Relaxed structures from a DFT study of a regular O atom near the interface of amorphous Al2O3 on amorphous InGaZn4O7

They can include metastable forms and reference structures, such as a clean host or a free molecule. Learned potentials proposed many of the starting structures, and made any amorphous part.

A reaction's end (Al52Ga11HIn11O155Zn44, charge +1), relaxed in r2SCAN:
274
Lattice="11 0 0 0 11 0 0 0 25.5228" pbc="T T T"
Al 3.637 1.346 0.029
Zn 3.562 4.376 0.056
Zn 0.571 1.331 0.189
O 5.516 3.881 0.175
O 8.572 7.744 0.178
Al 10.692 4.573 0.355
Zn 2.264 6.946 0.359
Zn 5.097 8.633 0.386
Ga 6.66 0.495 0.517
Zn 10.526 7.889 0.456
O 7.023 9.726 0.579
In 7.572 5.817 0.676
O 3.212 8.826 0.791
Zn 8.621 2.32 1.407
O 2.989 5.589 1.446
O 6.011 7.199 1.44
O 3.947 1.881 1.688
O 10.429 1.569 1.816
O 6.878 1.372 2.117
O 7.762 3.989 2.066
O 10.85 4.472 2.148
O 0.865 7.601 2.103
In 7.747 8.451 2.126
In 5.704 3.2 2.267
Zn 4.454 6.524 2.383
Zn 1.349 5.703 2.584
O 8.692 6.603 2.578
Zn 2.359 8.891 2.618
Zn 10.687 10.899 2.751
Ga 3.043 0.965 3.027
O 9.538 9.362 2.959
O 1.659 10.685 3.016
Zn 0.323 2.778 3.174
O 4.869 4.882 3.317
Zn 10.483 7.685 3.535
In 8.943 4.819 3.644
O 3.782 7.908 3.628
O 6.949 9.6 3.646
Zn 6.299 0.632 3.84
O 2.154 2.43 3.807
O 4.385 10.989 3.808
O 5.48 2.518 4.367
Zn 5.256 8.969 4.414
O 1.941 5.475 4.454
In 3.422 3.855 4.644
Ga 8.645 10.034 4.598
O 10.198 3.379 4.72
O 10.277 0.19 4.767
Zn 5.738 5.764 4.82
O 0.929 8.412 4.859
O 9.95 6.332 5.045
Zn 2.602 7.307 5.092
Zn 1.051 10.37 5.079
O 7.662 0.458 5.344
O 7.56 5.026 5.275
O 6.353 7.401 5.544
Zn 4.26 0.532 5.681
In 0.37 4.85 5.762
O 8.914 8.673 5.818
Zn 9.423 1.586 5.9
Ga 8.131 6.883 5.891
O 4.633 4.674 6.08
O 2.401 0.242 6.169
In 6.435 3.256 6.155
O 5.032 9.768 6.182
In 10.761 7.997 6.6
O 1.805 3.59 6.675
O 3.23 7.728 6.864
Zn 6.614 10.817 6.87
O 5.366 1.479 7.012
Zn 1.494 1.662 7.009
O 8.186 2.479 7.131
Zn 5.303 8.149 7.193
O 0.568 6.197 7.441
Zn 2.787 9.614 7.389
O 10.688 1.476 7.601
O 0.786 9.444 7.605
O 8.721 6.897 7.723
Zn 4.65 5.126 7.961
O 6.232 4.052 8.196
Zn 2.303 6.854 8.294
O 6.717 9.667 8.406
Zn 4.202 1.218 8.541
Zn 9.708 2.89 8.506
Ga 1.957 3.855 8.53
O 5.572 6.773 8.49
Zn 6.97 2.338 8.732
Zn 0.044 10.852 8.67
Zn 7.289 5.647 8.757
O 2.528 2.128 8.892
O 3.798 10.334 8.909
Zn 10.277 5.768 8.955
O 3.101 5.146 9.13
In 8.279 8.517 9.077
O 8.798 4.505 9.274
O 0.391 4.04 9.446
O 9.476 10.111 9.68
O 5.663 1.438 9.886
O 2.35 7.709 9.971
Zn 5.613 10.252 10.014
O 8.561 2.056 10.064
O 10.471 7.124 10.34
Zn 5.481 7.287 10.341
O 1.087 10.989 10.329
O 7.49 7.072 10.357
Ga 8.495 0.351 10.731
In 2.793 9.642 10.674
In 2.126 1.72 10.975
Ga 8.4 3.724 10.98
Zn 3.431 5.139 11.193
Ga 1.075 7.314 11.21
O 4.734 8.849 11.202
O 7.063 10.441 11.302
Ga 5.383 2.488 11.353
O 6.613 3.884 11.368
Zn 0.385 4.459 11.408
Zn 10.68 9.884 11.444
O 3.688 3.216 11.503
Zn 8.921 6.867 11.647
O 3.508 0.343 11.758
O 9.542 4.927 11.822
O 4.923 6.147 11.905
O 0.649 2.673 12.117
O 1.692 5.787 12.133
O 9.627 0.343 12.181
O 1.176 8.901 12.16
O 9.211 8.646 12.504
Zn 6.401 5.294 12.762
Zn 4.739 7.869 12.913
Zn 7.565 9.622 12.943
Ga 10.162 1.868 12.987
O 8.543 2.795 13.046
O 5.629 1.653 13.117
Al 4.096 0.58 13.375
O 7.966 6.211 13.631
H 1.206 9.513 13.576
Zn 9.254 4.798 13.773
O 3.094 7.555 13.901
Zn 4.306 3.263 14.029
Al 2.064 6.11 14.048
Zn 10.126 8.075 13.987
Ga 7.099 2.382 14.136
Zn 1.502 2.823 14.117
O 6.304 8.355 14.07
O 3.098 1.713 14.168
O 6.219 4.067 14.339
O 2.781 4.471 14.261
O 4.261 10.058 14.302
O 0.101 1.374 14.419
O 0.421 6.841 14.428
O 10.765 4.03 14.473
O 1.345 9.78 14.56
O 7.218 10.662 14.595
Al 2.936 8.973 14.909
Al 7.471 7.328 14.961
Al 5.784 9.807 15.268
Al 0.388 0.065 15.455
O 8.991 7.985 15.68
O 7.814 1.886 15.79
O 9.771 10.452 15.919
Al 8.156 0.178 15.969
O 4.621 3.18 16.118
Al 5.966 4.764 16.06
O 4.419 5.638 16.079
O 1.998 5.984 16.133
Al 10.868 3.889 16.186
Al 3.058 4.361 16.173
O 6.825 6.389 16.245
Al 0.418 6.697 16.2
O 1.56 3.245 16.29
O 5.362 0.16 16.565
O 3.175 8.612 16.562
O 10.215 5.534 16.746
O 6.353 8.879 16.683
O 1.054 0.472 16.941
Al 9.76 8.999 16.944
O 7.477 4.181 16.963
O 0.381 8.275 17.023
Al 4.881 1.77 17.134
O 9.896 2.944 17.238
Al 1.669 1.951 17.522
Al 8.015 2.556 17.517
Al 3.52 6.36 17.479
Al 8.633 5.353 17.615
O 7.777 10.944 17.707
Al 6.424 7.441 17.808
Al 1.981 8.723 17.835
O 3.334 1.529 17.971
O 3.147 4.625 17.995
Al 6.105 10.225 17.982
O 6.218 2.355 18.204
O 5.033 6.547 18.477
O 7.809 6.595 18.577
O 2.432 7.213 18.594
O 9.52 9.398 18.657
O 1.117 2.866 18.934
O 2.242 10.069 18.889
O 8.845 1.86 19.04
Al 10.238 3.05 19.118
O 6.009 8.806 19.082
Al 8.971 0.106 19.238
O 9.173 4.537 19.155
O 5.136 0.137 19.336
Al 3.371 0.363 19.306
Al 2.538 4.117 19.549
Al 5.776 3.074 19.737
O 1.148 5.272 20.043
O 6.472 4.673 20.072
Al 5.206 5.905 20.111
Al 10.032 8.476 20.068
O 3.979 3.044 20.152
Al 8.186 5.611 20.192
O 0.758 8.4 20.15
O 10.699 0.237 20.271
Al 2.037 6.948 20.322
O 9.374 6.962 20.482
Al 1.208 10.138 20.456
O 3.579 5.543 20.643
Al 5.064 8.618 20.574
O 7.791 10.785 20.555
O 2.475 0.423 20.837
Al 6.147 0.317 20.884
O 10.547 3.02 20.951
O 3.332 8.308 20.971
O 5.974 2.049 21.166
O 5.88 7.137 21.201
Al 0.556 4.383 21.425
O 9.54 9.166 21.643
Al 10.767 1.421 21.681
O 5.316 9.961 21.665
Al 4.339 2.59 21.882
O 2.165 3.775 22.035
O 8.361 5.551 22.05
O 1.835 6.626 22.134
Al 9.043 7.295 22.203
Al 8.437 10.467 22.233
O 0.967 10.058 22.384
O 9.251 1.118 22.525
Al 3.287 5.315 22.514
Al 2.372 0.311 22.62
Al 2.986 8.051 22.748
O 4.004 1.122 22.802
O 4.729 4.067 22.824
O 6.86 0.297 22.993
O 1.084 1.607 22.953
O 10.777 4.82 22.969
O 7.643 7.94 23.011
Al 5.988 7.208 23.097
O 4.222 6.809 23.16
O 10.445 7.487 23.295
O 7.558 3.369 23.408
Al 8.954 4.579 23.36
Al 10.639 9.297 23.401
Al 5.089 10.538 23.398
Al 7.913 1.648 23.55
O 3.277 9.825 23.495
Al 0.825 6.348 23.665
Al 1.651 3.26 23.768
O 8.99 9.937 23.903
Al 6.049 4.211 24.017
O 2.284 5.083 24.094
O 5.764 8.851 24.106
O 6.548 5.873 24.226
O 1.949 7.853 24.226
Al 7.719 8.883 24.563
O 3.038 2.731 24.74
Al 2.135 9.554 25.018
O 5.064 0.393 25.098
O 0.41 3.161 25.109
O 9.079 4.722 25.143
O 0.314 9.525 25.113
O 8.031 1.465 25.276
O 0.355 6.138 25.439
O 2.192 0.314 25.488

A reaction's end (Al52Ga11HIn11O155Zn44, charge +1), relaxed in HSE06:
274
Lattice="11 0 0 0 11 0 0 0 25.5228" pbc="T T T"
Al 3.637 1.338 0.005
Zn 3.568 4.372 0.042
Zn 0.575 1.342 0.155
O 5.517 3.872 0.162
O 8.575 7.752 0.169
Al 10.701 4.583 0.328
Zn 2.261 6.952 0.335
Zn 10.53 7.894 0.432
Zn 5.101 8.635 0.364
Ga 6.661 0.493 0.494
O 7.024 9.726 0.558
In 7.588 5.828 0.666
O 3.208 8.826 0.762
Zn 8.625 2.312 1.387
O 2.997 5.602 1.421
O 6.015 7.205 1.419
O 3.955 1.865 1.665
O 10.443 1.569 1.795
O 7.775 3.987 2.05
O 6.877 1.368 2.091
O 10.87 4.48 2.112
O 0.864 7.602 2.1
In 7.748 8.451 2.101
In 5.727 3.2 2.243
Zn 4.458 6.532 2.365
Zn 1.36 5.706 2.562
O 8.658 6.592 2.556
Zn 2.364 8.896 2.587
Zn 10.686 10.904 2.736
O 9.534 9.361 2.934
Ga 3.054 0.974 3.015
O 1.67 10.693 3.009
Zn 0.327 2.798 3.151
O 4.876 4.881 3.285
Zn 10.489 7.702 3.535
In 8.938 4.825 3.63
O 3.782 7.915 3.617
O 6.953 9.596 3.613
O 4.384 0.021 3.828
Zn 6.295 0.652 3.834
O 2.175 2.448 3.785
O 5.532 2.549 4.335
O 1.949 5.473 4.443
Zn 5.279 8.957 4.403
In 3.439 3.873 4.592
Ga 8.635 10.023 4.57
O 10.263 0.183 4.744
O 10.207 3.412 4.686
Zn 5.756 5.726 4.809
O 0.921 8.417 4.871
O 9.953 6.33 5.02
Zn 1.042 10.376 5.05
Zn 2.596 7.322 5.08
O 7.658 0.434 5.334
O 7.574 5.023 5.27
O 6.343 7.381 5.522
Zn 4.212 0.468 5.712
In 0.376 4.857 5.739
O 8.916 8.656 5.774
Zn 9.397 1.542 5.914
Ga 8.123 6.881 5.87
O 4.621 4.652 6.058
O 2.353 0.218 6.199
In 6.421 3.236 6.151
O 5.056 9.743 6.17
In 10.741 7.984 6.587
O 1.751 3.591 6.699
O 3.196 7.729 6.87
Zn 6.596 10.819 6.867
O 5.328 1.472 6.995
Zn 1.471 1.668 7.027
O 8.154 2.454 7.125
Zn 5.249 8.111 7.16
O 0.536 6.192 7.427
Zn 2.71 9.598 7.439
O 10.66 1.446 7.606
O 8.7 6.924 7.704
O 0.731 9.392 7.652
Zn 4.64 5.12 7.947
O 6.227 4.056 8.168
Zn 2.267 6.846 8.306
O 6.734 9.729 8.441
Zn 4.183 1.21 8.548
Zn 9.682 2.867 8.504
Ga 1.933 3.853 8.543
O 5.565 6.773 8.482
Zn 6.942 2.347 8.739
Zn 7.289 5.656 8.723
Zn 0.015 10.829 8.693
O 2.507 2.13 8.903
O 3.772 10.328 8.915
Zn 10.281 5.76 8.972
O 3.09 5.141 9.116
In 8.249 8.526 9.057
O 8.785 4.502 9.254
O 0.378 4.04 9.467
O 9.452 10.088 9.706
O 5.638 1.448 9.891
O 2.345 7.713 9.979
Zn 5.611 10.265 10.039
O 8.541 2.053 10.068
O 7.498 7.085 10.34
Zn 5.484 7.281 10.342
O 1.089 10.983 10.334
O 10.495 7.08 10.382
Ga 8.488 0.347 10.742
In 2.789 9.641 10.684
In 2.114 1.709 10.983
Ga 8.382 3.73 10.953
Zn 3.432 5.126 11.208
Ga 1.094 7.31 11.238
O 4.729 8.846 11.198
O 7.046 10.488 11.346
Ga 5.367 2.473 11.373
O 6.609 3.859 11.388
Zn 0.37 4.457 11.434
O 3.675 3.202 11.494
Zn 10.677 9.87 11.459
Zn 8.918 6.868 11.644
O 3.493 0.339 11.775
O 9.512 4.902 11.823
O 4.931 6.143 11.906
O 0.646 2.661 12.127
O 9.636 0.346 12.172
O 1.699 5.779 12.153
O 1.186 8.903 12.168
O 9.211 8.635 12.527
Zn 6.396 5.276 12.78
Zn 4.735 7.868 12.915
Ga 10.16 1.858 12.998
Zn 7.57 9.625 12.957
O 5.611 1.655 13.14
O 8.542 2.776 13.094
Al 4.081 0.577 13.389
O 7.959 6.204 13.648
H 1.21 9.533 13.601
Zn 9.228 4.756 13.773
O 3.098 7.553 13.917
Zn 10.113 8.069 14.021
Zn 1.493 2.825 14.135
Zn 4.301 3.243 14.078
Al 2.069 6.107 14.074
O 6.304 8.36 14.078
O 3.085 1.706 14.18
Ga 7.091 2.367 14.161
O 2.786 4.47 14.283
O 4.258 10.059 14.318
O 0.089 1.376 14.437
O 6.214 4.053 14.362
O 0.435 6.855 14.447
O 10.774 4.053 14.491
O 1.349 9.794 14.576
O 7.218 10.666 14.613
Al 2.933 8.971 14.922
Al 7.46 7.326 14.97
Al 5.785 9.807 15.276
Al 0.384 0.075 15.476
O 8.977 7.988 15.696
O 7.807 1.876 15.818
O 9.769 10.451 15.932
Al 8.149 0.172 15.992
O 4.621 3.174 16.146
Al 5.964 4.762 16.075
O 4.415 5.628 16.097
O 1.999 5.981 16.147
Al 10.878 3.908 16.199
Al 3.058 4.36 16.191
O 6.806 6.39 16.248
Al 0.426 6.701 16.212
O 1.562 3.249 16.307
O 5.368 0.16 16.579
O 3.163 8.61 16.572
O 6.344 8.875 16.689
O 10.221 5.546 16.762
O 1.043 0.489 16.958
O 7.479 4.187 16.967
O 0.376 8.276 17.032
Al 9.756 8.998 16.954
Al 4.889 1.764 17.16
O 9.894 2.978 17.247
Al 1.673 1.959 17.537
Al 8.02 2.567 17.524
Al 3.517 6.354 17.491
Al 8.645 5.342 17.63
O 7.779 10.922 17.722
Al 6.421 7.435 17.809
Al 1.975 8.717 17.844
O 3.335 1.523 17.983
O 3.147 4.624 18.01
Al 6.107 10.216 17.987
O 6.226 2.36 18.219
O 5.028 6.553 18.485
O 7.805 6.583 18.574
O 2.426 7.208 18.597
O 9.528 9.398 18.663
O 1.117 2.872 18.944
O 2.239 10.065 18.892
O 8.86 1.85 19.023
Al 10.24 3.051 19.12
O 6.013 8.8 19.084
Al 8.974 0.101 19.239
O 9.168 4.533 19.172
O 5.137 0.132 19.335
Al 3.372 0.35 19.307
Al 2.541 4.119 19.563
Al 5.775 3.079 19.746
O 1.151 5.271 20.047
O 6.467 4.677 20.078
Al 5.204 5.908 20.114
Al 10.037 8.48 20.072
O 3.983 3.049 20.158
Al 8.179 5.618 20.192
O 0.762 8.401 20.154
O 10.699 0.235 20.271
Al 2.042 6.944 20.322
O 9.36 6.974 20.477
Al 1.206 10.139 20.456
O 3.581 5.542 20.644
Al 5.071 8.615 20.572
O 7.795 10.79 20.554
O 2.475 0.418 20.833
Al 6.15 0.318 20.881
O 10.549 3.015 20.951
O 3.342 8.3 20.964
O 5.971 2.047 21.167
O 5.883 7.136 21.202
Al 0.557 4.377 21.42
O 9.543 9.17 21.642
Al 10.772 1.415 21.676
O 5.318 9.962 21.656
Al 4.34 2.59 21.882
O 2.168 3.775 22.026
O 8.365 5.556 22.044
O 1.844 6.624 22.125
Al 9.043 7.297 22.197
Al 8.442 10.473 22.227
O 0.964 10.07 22.379
O 9.256 1.119 22.521
Al 3.287 5.314 22.507
Al 2.372 0.313 22.613
Al 2.998 8.045 22.735
O 4.001 1.122 22.798
O 4.731 4.062 22.826
O 1.087 1.611 22.942
O 6.863 0.299 22.978
O 10.777 4.825 22.956
O 7.647 7.935 23.009
Al 5.993 7.204 23.092
O 4.228 6.803 23.155
O 10.449 7.487 23.277
O 7.567 3.374 23.401
Al 8.957 4.587 23.352
Al 10.639 9.296 23.384
Al 5.088 10.535 23.384
Al 7.913 1.651 23.533
O 3.279 9.821 23.474
Al 0.828 6.349 23.644
Al 1.655 3.265 23.754
O 8.991 9.937 23.892
Al 6.056 4.212 24.011
O 2.286 5.083 24.08
O 5.767 8.851 24.086
O 6.553 5.871 24.225
O 1.951 7.856 24.199
Al 7.721 8.884 24.55
O 3.026 2.729 24.738
Al 2.134 9.554 24.987
O 5.065 0.388 25.08
O 0.405 3.17 25.08
O 9.085 4.737 25.129
O 0.317 9.521 25.091
O 8.026 1.466 25.255
O 0.362 6.148 25.417
O 2.191 0.312 25.455
